Relaxed structures from a DFT study of B on Mg's site next to B on Mg's site in MgO (Fm-3m)

They can include metastable forms and reference structures, such as a clean host or a free molecule. Learned potentials proposed many of the starting structures, and made any amorphous part.

A periodic cell (B2Mg78O80, charge -1, net moment 1 μB), relaxed in DD-r2SCAN (33.3% exact exchange):
160
Lattice="4.1658 8.3316 -8.3316 8.3316 8.3316 4.1658 8.3316 -8.3316 4.1658" pbc="T T T"
O 6.273 6.243 -6.221
Mg 4.118 6.311 -6.222
Mg 8.341 6.252 -6.23
Mg 6.19 8.311 -6.163
Mg 8.331 10.416 -6.239
B 11.954 0.548 -4.166
O 12.359 1.988 -4.164
O 8.307 2.1 -4.168
Mg 10.293 2.232 -4.167
Mg 4.149 4.172 -4.162
O 6.238 4.16 -4.159
Mg 8.297 4.187 -4.167
O 10.405 4.198 -4.169
Mg 12.48 4.19 -4.162
O 8.333 6.248 -4.164
Mg 10.414 6.259 -4.167
Mg 8.329 8.338 -4.166
O 10.415 8.328 -4.176
O 8.32 10.41 -4.181
Mg 10.417 10.415 -4.175
O 10.438 12.39 -4.176
Mg 12.449 12.545 -4.169
O 2.083 4.151 -4.145
O 4.174 6.22 -4.092
Mg 6.231 6.246 -4.147
O 6.271 8.332 -4.115
Mg 10.428 12.583 -2.157
O 8.364 0.011 -2.099
Mg 10.475 -0.044 -2.056
O 2.05 2.046 -2.058
Mg 4.151 2.066 -2.08
O 6.241 2.069 -2.077
Mg 8.333 2.074 -2.07
O 10.406 2.106 -2.057
O 14.548 2.052 -2.103
O 4.15 4.135 -2.059
Mg 6.238 4.15 -2.076
O 12.49 4.14 -2.096
O 8.328 4.154 -2.096
Mg 10.412 4.17 -2.06
Mg 14.58 4.164 -2.072
O 6.248 6.235 -2.084
Mg 8.334 6.234 -2.1
O 10.426 6.243 -2.099
Mg 12.503 6.249 -2.087
O 14.566 6.245 -2.1
O 8.344 8.332 -2.12
Mg 10.431 8.338 -2.104
O 12.507 8.333 -2.097
Mg 14.591 8.326 -2.078
Mg 8.348 10.449 -2.118
O 10.425 10.413 -2.093
Mg 12.49 10.431 -2.098
O 14.58 10.42 -2.082
O 12.505 12.532 -2.1
Mg 14.569 12.502 -2.075
Mg 12.473 2.027 -1.994
Mg 16.74 6.257 -2.027
O 12.499 0.005 -1.765
O 8.35 6.222 -0.068
Mg 8.329 8.326 -0.129
O 10.448 8.333 -0.058
Mg 6.277 -2.084 -0.019
O 8.326 -2.083 0.019
Mg 10.415 -2.083 0.035
O 1.988 -0.135 0.003
Mg 4.201 -0.018 0
O 6.257 -0.001 -0.006
Mg 8.344 -0.005 0.005
Mg 2.052 2.049 0.006
O 4.124 2.039 0.005
Mg 6.248 2.086 0.012
O 8.326 2.089 0.011
Mg 10.405 2.081 0.023
Mg 14.585 2.096 0.016
O 6.239 4.143 -0.011
Mg 4.164 4.157 0.018
Mg 8.319 4.174 0.004
O 10.414 4.168 0.004
Mg 12.499 4.166 0.009
O 14.57 4.159 -0.01
Mg 16.738 4.246 -0.012
Mg 6.25 6.245 -0.028
Mg 10.411 6.247 -0.016
O 12.5 6.247 -0.015
Mg 14.578 6.251 -0.011
O 16.552 6.278 -0.01
Mg 12.499 8.337 -0.017
O 14.566 8.35 -0.003
Mg 16.706 8.287 -0.005
O 18.875 8.627 -0.002
Mg 10.41 10.424 -0.038
O 12.491 10.421 -0.001
Mg 14.574 10.41 0
O 10.386 0.017 0.073
Mg 12.48 -0.007 0.128
O 12.493 2.114 0.058
O 8.338 8.338 1.764
O 6.269 6.269 1.946
Mg 16.749 6.265 2.01
Mg 10.358 8.31 1.996
O 4.169 -4.161 2.083
Mg 6.256 -4.157 2.057
O 8.325 -4.191 2.098
Mg 10.4 -4.187 2.09
O 6.25 -2.081 2.083
Mg 8.332 -2.083 2.086
O 10.403 -2.097 2.111
Mg 12.489 -2.105 2.11
O 4.145 -0.007 2.07
Mg 6.255 0.003 2.081
O 8.324 0 2.099
Mg 10.399 0.006 2.112
O 12.486 0.002 2.119
Mg 14.58 0.007 2.081
O 6.244 2.068 2.068
Mg 8.32 2.098 2.095
O 10.406 2.098 2.1
Mg 12.495 2.102 2.101
O 14.584 2.101 2.078
O 4.16 4.16 2.076
Mg 6.256 4.244 2.14
O 8.338 4.201 2.098
Mg 10.406 4.176 2.077
O 12.501 4.181 2.094
Mg 14.602 4.187 2.063
O 16.676 4.191 2.062
O 10.441 6.247 2.059
Mg 8.284 6.311 2.057
Mg 12.511 6.253 2.059
O 14.574 6.261 2.084
O 12.474 8.328 2.092
Mg 14.596 8.324 2.069
O 18.769 6.274 2.22
O 14.56 0.016 4.104
Mg 14.588 2.081 4.143
O 16.668 2.117 4.103
Mg 16.68 4.179 4.137
O 10.374 -4.214 4.173
O 8.328 -2.086 4.165
Mg 10.421 -2.088 4.182
O 12.479 -2.098 4.162
Mg 8.338 0.006 4.168
O 10.42 0.001 4.177
Mg 12.508 -0.009 4.176
O 8.347 2.078 4.164
Mg 10.409 2.09 4.17
O 12.498 2.087 4.167
Mg 12.53 4.144 4.164
O 10.435 4.151 4.17
O 14.591 4.173 4.154
Mg 10.566 6.132 4.166
O 12.534 6.245 4.17
O 8.627 6.379 4.166
B 8.878 7.789 4.166
Mg 14.643 -0.046 6.222
Mg 16.642 2.028 6.159
Mg 12.5 2.076 6.239
O 14.575 2.11 6.222
O 12.528 0.011 6.262

A periodic cell (B2Mg78O80, charge +2), relaxed in r2SCAN:
160
Lattice="4.2038 8.4076 -8.4076 8.4076 8.4076 4.2038 8.4076 -8.4076 4.2038" pbc="T T T"
Mg 4.109 6.334 -6.366
O 6.222 6.283 -6.363
O 8.421 4.204 -6.298
Mg 6.302 8.402 -6.307
O 8.403 8.404 -6.299
Mg 8.41 10.515 -6.303
O 8.49 12.634 -6.248
O 6.261 4.193 -4.257
O 12.306 14.915 -4.282
O 8.436 2.067 -4.217
O 12.597 2.115 -4.208
Mg 10.506 2.195 -4.206
O 2.124 4.188 -4.194
Mg 8.393 4.209 -4.221
O 10.506 4.219 -4.206
Mg 12.619 4.215 -4.197
O 4.199 6.264 -4.23
Mg 6.275 6.291 -4.24
O 8.385 6.301 -4.226
Mg 10.5 6.294 -4.209
O 12.613 6.291 -4.201
Mg 12.614 8.314 -4.201
O 6.289 8.398 -4.221
Mg 8.373 8.381 -4.212
O 10.522 8.395 -4.198
Mg 10.395 10.383 -4.21
O 8.399 10.524 -4.203
Mg 4.195 4.203 -4.089
O 12.564 10.775 -4.117
O 10.814 12.409 -4.125
B 12.066 12.025 -3.687
O 12.533 12.539 -2.459
Mg 14.736 12.609 -2.184
Mg 10.503 -0.061 -2.063
Mg 6.309 -0.006 -2.098
O 8.427 -0.006 -2.128
O 12.596 0.008 -2.128
O 2.108 2.104 -2.087
Mg 4.211 2.096 -2.078
O 6.308 2.11 -2.105
Mg 8.414 2.082 -2.115
O 10.509 2.063 -2.147
Mg 12.602 2.11 -2.088
O 14.716 2.106 -2.108
O 4.211 4.21 -2.068
Mg 6.311 4.195 -2.105
O 8.397 4.2 -2.127
Mg 10.507 4.205 -2.104
O 12.603 4.198 -2.105
Mg 14.699 4.207 -2.09
O 6.298 6.3 -2.135
Mg 8.405 6.304 -2.129
O 10.499 6.305 -2.108
Mg 12.605 6.288 -2.095
O 14.699 6.306 -2.109
O 8.401 8.405 -2.115
Mg 10.495 8.388 -2.089
O 12.603 8.403 -2.118
Mg 14.716 8.4 -2.103
Mg 8.395 10.505 -2.099
O 10.517 10.498 -2.096
O 14.692 10.514 -2.105
Mg 16.811 10.517 -2.1
Mg 16.792 6.308 -2.019
Mg 12.626 10.4 -1.992
Mg 10.411 12.68 -2.036
B 19.461 6.892 -0.516
Mg 6.313 6.307 -0.113
O 18.963 8.142 -0.086
Mg 6.322 -2.093 -0.008
O 8.405 -2.098 0.022
Mg 10.5 -2.095 0.034
O 2.109 -0.014 0
Mg 4.22 0 0.005
O 6.318 0.012 0.002
Mg 8.41 0.001 0.003
O 10.508 0.008 0.024
Mg 12.6 -0.004 -0.002
Mg 0.113 0.126 0.007
Mg 2.135 2.129 0.01
O 4.219 2.112 0.018
Mg 6.316 2.106 0.003
O 8.408 2.094 -0.023
Mg 10.505 2.101 -0.002
O 12.597 2.09 -0.001
Mg 14.696 2.102 -0.004
Mg 4.233 4.218 0.037
O 6.309 4.246 0.027
Mg 8.416 4.197 -0.033
O 10.511 4.199 -0.021
Mg 12.594 4.195 0.009
O 14.685 4.188 -0.006
Mg 16.74 4.255 0.011
O 8.384 6.321 -0.009
Mg 10.518 6.292 -0.012
O 12.596 6.307 0.001
Mg 14.673 6.303 0.013
O 16.688 6.288 0.008
Mg 16.775 8.335 -0.003
Mg 8.418 8.411 -0.01
O 10.511 8.404 0.004
Mg 12.607 8.387 0.028
O 14.688 8.422 -0.007
Mg 10.498 10.507 0.011
O 12.606 10.533 0.005
Mg 14.725 10.505 0.003
O 8.413 4.22 1.983
Mg 8.505 6.237 2.037
Mg 6.31 -4.186 2.097
O 8.417 -4.203 2.109
Mg 10.511 -4.202 2.13
Mg 4.217 -2.105 2.091
O 6.313 -2.096 2.106
Mg 8.409 -2.103 2.105
O 10.519 -2.098 2.128
Mg 12.605 -2.093 2.106
Mg 6.314 -0.008 2.089
O 8.407 0.039 2.148
Mg 10.502 0.02 2.116
O 12.608 -0.008 2.106
Mg 14.705 0.006 2.079
O 6.319 2.094 2.129
O 10.489 2.108 2.129
Mg 12.607 2.108 2.099
O 14.713 2.096 2.097
Mg 8.413 2.163 2.064
Mg 10.477 4.193 2.15
O 12.62 4.201 2.092
Mg 14.703 4.213 2.095
O 16.817 4.199 2.082
O 10.507 6.31 2.123
Mg 12.621 6.297 2.109
O 14.704 6.309 2.113
Mg 16.847 6.317 2.055
O 8.399 8.419 2.097
Mg 10.52 8.412 2.1
O 12.611 8.414 2.108
Mg 6.399 4.176 2.163
O 18.911 6.289 2.222
O 6.383 6.378 2.46
O 10.531 -4.199 4.227
Mg 10.522 -2.107 4.222
O 10.48 0.035 4.218
Mg 12.598 0.005 4.201
O 14.718 -0.024 4.2
O 12.636 2.088 4.212
Mg 14.716 2.122 4.177
O 16.812 2.106 4.201
Mg 10.548 2.174 4.208
O 10.636 4.222 4.196
Mg 12.65 4.207 4.192
O 14.727 4.202 4.203
Mg 16.805 4.218 4.217
Mg 10.583 6.254 4.194
O 12.638 6.322 4.211
O 12.654 -2.091 4.258
Mg 14.698 0.109 6.197
O 12.632 -0.004 6.31
O 14.72 2.107 6.323
Mg 16.829 2.122 6.294

A periodic cell (B2Mg78O80), relaxed in r2SCAN:
160
Lattice="4.2038 8.4076 -8.4076 8.4076 8.4076 4.2038 8.4076 -8.4076 4.2038" pbc="T T T"
O 6.309 6.287 -6.302
Mg 8.393 6.287 -6.303
Mg 4.135 6.377 -6.302
Mg 6.317 8.397 -6.307
O 8.399 8.4 -6.297
Mg 12.556 -0.006 -4.151
O 8.461 2.105 -4.153
Mg 10.54 2.054 -4.204
O 2.1 4.185 -4.186
Mg 4.199 4.209 -4.206
O 6.311 4.204 -4.187
Mg 8.411 4.191 -4.19
O 10.515 4.213 -4.218
O 4.159 6.347 -4.2
Mg 6.281 6.322 -4.211
O 8.4 6.302 -4.194
Mg 10.502 6.321 -4.223
O 12.612 6.309 -4.201
O 6.284 8.443 -4.197
Mg 8.394 8.408 -4.198
O 10.488 8.41 -4.189
Mg 12.587 8.394 -4.176
O 8.409 10.514 -4.204
Mg 10.49 10.513 -4.183
O 12.607 10.503 -4.179
O 10.52 12.597 -4.216
Mg 12.602 12.624 -4.183
Mg 12.677 2.067 -2.192
Mg 10.547 4.327 -2.191
O 8.287 0.002 -2.066
O 12.734 0.027 -2.1
Mg 8.532 2.013 -2.054
O 2.103 2.101 -2.104
Mg 4.207 2.105 -2.101
O 6.327 2.107 -2.059
O 14.741 2.126 -2.109
O 4.214 4.208 -2.102
Mg 6.325 4.186 -2.098
O 8.437 4.184 -2.071
Mg 14.74 4.223 -2.118
O 12.671 4.271 -2.138
O 6.302 6.305 -2.105
Mg 8.395 6.312 -2.104
O 10.514 6.336 -2.105
Mg 12.645 6.334 -2.114
O 14.74 6.322 -2.097
O 8.395 8.411 -2.101
Mg 10.503 8.422 -2.1
O 12.615 8.415 -2.095
Mg 14.74 8.412 -2.073
Mg 8.398 10.514 -2.103
O 10.507 10.505 -2.094
Mg 12.616 10.513 -2.077
O 14.727 10.509 -2.079
Mg 16.828 10.499 -2.086
Mg 10.512 12.599 -2.098
O 12.628 12.597 -2.092
Mg 14.704 12.614 -2.086
O 16.807 12.595 -2.1
O 10.671 2.37 -1.941
B 10.952 2.566 -0.492
Mg 12.488 0.041 -0.09
O 12.481 2.25 -0.14
O 10.643 4.099 -0.107
O 18.933 8.431 -0.125
Mg 6.284 -2.123 -0.009
O 8.398 -2.119 0.011
Mg 10.483 -2.105 -0.046
Mg 8.341 -0.091 -0.03
O 2.111 -0.008 -0.017
Mg 4.188 -0.014 0.001
O 6.272 -0.013 0.025
Mg 2.114 2.095 -0.017
O 4.203 2.1 0.001
Mg 6.267 2.074 0.012
Mg 14.753 2.119 -0.029
Mg 4.214 4.207 -0.007
O 6.343 4.167 0.002
Mg 8.434 4.176 -0.004
O 14.735 4.215 -0.007
Mg 16.84 4.227 0.008
Mg 12.706 4.299 -0.037
Mg 6.314 6.298 -0.007
O 8.442 6.276 -0.012
O 12.619 6.328 -0.005
Mg 14.754 6.34 0.012
O 16.833 6.317 0.006
Mg 10.528 6.355 -0.015
Mg 8.404 8.413 -0.007
O 10.513 8.415 -0.005
Mg 12.623 8.423 0.004
O 14.716 8.419 0.002
Mg 10.508 10.512 0.007
O 12.621 10.51 0.014
Mg 14.742 10.503 0.035
O 8.536 1.964 0.147
Mg 18.926 6.381 0.075
Mg 16.901 8.414 0.083
O 10.348 0.161 0.267
B 10.067 1.61 0.464
O 10.374 1.996 1.995
Mg 6.3 -4.215 2.097
O 8.404 -4.206 2.098
Mg 10.511 -4.205 2.095
O 6.284 -2.119 2.099
Mg 8.391 -2.116 2.11
O 10.502 -2.116 2.11
Mg 12.606 -2.096 2.087
Mg 6.282 -0.022 2.115
O 12.579 0.029 2.077
Mg 14.686 0.007 2.079
Mg 4.205 2.109 2.101
O 6.29 2.096 2.106
Mg 12.58 2.098 2.067
O 14.671 2.109 2.06
O 4.218 4.215 2.095
Mg 6.308 4.22 2.11
O 8.431 4.177 2.077
Mg 10.504 4.179 2.078
O 12.583 4.176 2.071
Mg 14.724 4.212 2.097
O 16.802 4.187 2.102
O 18.915 6.183 2.126
O 6.32 6.295 2.075
Mg 8.403 6.31 2.103
O 10.51 6.271 2.066
Mg 12.606 6.305 2.103
O 14.692 6.29 2.103
Mg 16.882 6.361 2.102
O 8.423 8.403 2.074
Mg 10.499 8.409 2.106
O 12.605 8.406 2.102
Mg 14.7 8.406 2.102
Mg 10.471 -0.09 2.223
O 8.347 -0.037 2.167
Mg 8.316 2.07 2.197
O 8.414 -6.295 4.187
Mg 8.424 -4.195 4.192
O 10.526 -4.203 4.192
Mg 10.52 -2.12 4.223
O 12.62 -2.099 4.192
O 10.503 -0.001 4.232
Mg 12.617 0.002 4.206
O 14.71 0.001 4.181
O 12.572 2.098 4.167
Mg 14.7 2.104 4.188
O 16.803 2.1 4.191
O 10.5 4.167 4.174
Mg 12.597 4.19 4.197
O 14.696 4.194 4.192
Mg 16.813 4.198 4.195
O 8.412 6.3 4.2
Mg 10.493 6.301 4.207
O 12.592 6.285 4.198
Mg 10.49 2.087 4.261
Mg 12.639 -2.081 6.316
O 12.614 0.011 6.291
Mg 14.72 -0.001 6.288
O 14.71 2.116 6.277
Mg 16.811 2.094 6.296

A periodic cell (B2Mg78O80, charge -1, net moment 1 μB), relaxed in r2SCAN:
160
Lattice="4.2038 8.4076 -8.4076 8.4076 8.4076 4.2038 8.4076 -8.4076 4.2038" pbc="T T T"
O 6.33 6.3 -6.277
Mg 8.417 6.309 -6.286
Mg 4.156 6.369 -6.281
Mg 8.407 10.51 -6.296
Mg 6.245 8.386 -6.221
B 12.061 0.549 -4.204
O 12.474 2.006 -4.202
O 8.383 2.119 -4.206
Mg 10.387 2.252 -4.205
O 2.102 4.189 -4.182
Mg 4.186 4.21 -4.2
O 6.295 4.197 -4.197
Mg 8.373 4.225 -4.205
O 10.5 4.236 -4.207
Mg 12.594 4.23 -4.2
Mg 6.288 6.303 -4.185
O 8.409 6.304 -4.202
Mg 10.509 6.316 -4.205
O 6.328 8.408 -4.153
Mg 8.404 8.414 -4.204
O 10.509 8.404 -4.213
O 8.396 10.504 -4.219
Mg 10.511 10.51 -4.213
O 10.533 12.504 -4.214
Mg 12.563 12.657 -4.207
O 4.212 6.277 -4.13
Mg 10.523 12.699 -2.177
O 8.441 0.011 -2.119
Mg 10.571 -0.044 -2.077
O 2.068 2.065 -2.076
Mg 4.188 2.085 -2.099
O 6.298 2.088 -2.096
Mg 8.409 2.093 -2.089
O 10.501 2.125 -2.076
O 14.681 2.07 -2.123
O 4.188 4.173 -2.078
Mg 6.295 4.187 -2.095
O 8.404 4.192 -2.115
Mg 10.507 4.207 -2.079
O 12.604 4.178 -2.115
Mg 14.713 4.202 -2.091
O 6.305 6.292 -2.102
Mg 8.41 6.291 -2.118
O 10.521 6.3 -2.118
Mg 12.617 6.306 -2.106
O 14.699 6.302 -2.119
O 8.421 8.408 -2.138
Mg 10.526 8.414 -2.123
O 12.621 8.41 -2.116
Mg 14.724 8.402 -2.097
Mg 8.425 10.545 -2.138
O 10.52 10.508 -2.112
Mg 12.604 10.526 -2.117
O 14.713 10.515 -2.101
O 12.619 12.647 -2.12
Mg 14.701 12.616 -2.094
Mg 12.587 2.045 -2.015
Mg 16.894 6.315 -2.045
O 12.613 0.005 -1.782
O 8.426 6.278 -0.068
Mg 8.405 8.403 -0.129
O 10.544 8.409 -0.057
Mg 6.335 -2.103 -0.019
O 8.402 -2.102 0.019
Mg 10.51 -2.102 0.035
O 2.005 -0.135 0.003
Mg 4.24 -0.018 0
O 6.314 -0.002 -0.006
Mg 8.421 -0.006 0.004
Mg 2.071 2.068 0.006
O 4.162 2.057 0.006
Mg 6.306 2.105 0.012
O 8.402 2.109 0.011
Mg 10.5 2.1 0.023
Mg 14.718 2.115 0.016
Mg 4.202 4.195 0.019
O 6.297 4.18 -0.011
Mg 8.395 4.212 0.004
O 10.509 4.206 0.004
Mg 12.613 4.203 0.009
O 14.703 4.197 -0.011
Mg 16.891 4.285 -0.012
Mg 6.307 6.302 -0.028
Mg 10.506 6.304 -0.016
O 12.614 6.304 -0.015
Mg 14.711 6.308 -0.011
O 16.703 6.335 -0.011
Mg 12.613 8.414 -0.017
O 14.698 8.427 -0.003
Mg 16.857 8.363 -0.005
O 19.046 8.704 -0.002
Mg 10.505 10.519 -0.038
O 12.604 10.517 -0.001
Mg 14.707 10.505 -0.001
O 10.48 0.017 0.073
Mg 12.593 -0.007 0.129
O 12.607 2.133 0.057
O 8.413 8.414 1.782
O 6.326 6.327 1.964
Mg 16.903 6.323 2.027
Mg 10.451 8.386 2.017
O 4.207 -4.199 2.102
Mg 6.313 -4.196 2.075
O 8.401 -4.229 2.118
Mg 10.495 -4.226 2.11
O 6.307 -2.1 2.102
Mg 8.408 -2.102 2.105
O 10.498 -2.117 2.13
Mg 12.603 -2.125 2.129
O 4.183 -0.008 2.089
Mg 6.312 0.003 2.1
O 8.4 0 2.118
Mg 10.494 0.006 2.13
O 12.6 0.003 2.138
Mg 14.713 0.007 2.1
O 6.302 2.086 2.087
Mg 8.396 2.117 2.114
O 10.501 2.117 2.119
Mg 12.61 2.121 2.119
O 14.717 2.12 2.097
O 4.199 4.199 2.096
O 8.414 4.24 2.118
Mg 10.501 4.214 2.096
O 12.616 4.219 2.113
Mg 14.735 4.225 2.081
O 16.829 4.23 2.08
O 10.537 6.304 2.078
Mg 12.625 6.31 2.078
O 14.707 6.319 2.103
Mg 8.36 6.369 2.078
O 12.588 8.405 2.112
Mg 14.729 8.4 2.088
Mg 6.314 4.283 2.16
O 18.941 6.332 2.24
O 14.692 0.016 4.141
O 16.82 2.137 4.142
O 10.469 -4.252 4.211
O 8.404 -2.105 4.203
Mg 10.517 -2.107 4.221
O 12.593 -2.117 4.2
Mg 8.414 0.006 4.206
O 10.516 0.002 4.215
Mg 12.622 -0.009 4.213
O 8.424 2.097 4.202
Mg 10.504 2.109 4.208
O 12.612 2.107 4.205
Mg 14.722 2.1 4.181
O 10.53 4.189 4.208
Mg 12.645 4.182 4.201
O 14.724 4.211 4.192
Mg 16.833 4.217 4.175
Mg 10.662 6.189 4.205
O 12.648 6.303 4.208
O 8.704 6.436 4.204
B 8.956 7.859 4.204
Mg 16.793 2.045 6.218
O 12.642 0.011 6.32
Mg 14.777 -0.046 6.28
Mg 12.614 2.096 6.295
O 14.708 2.129 6.278
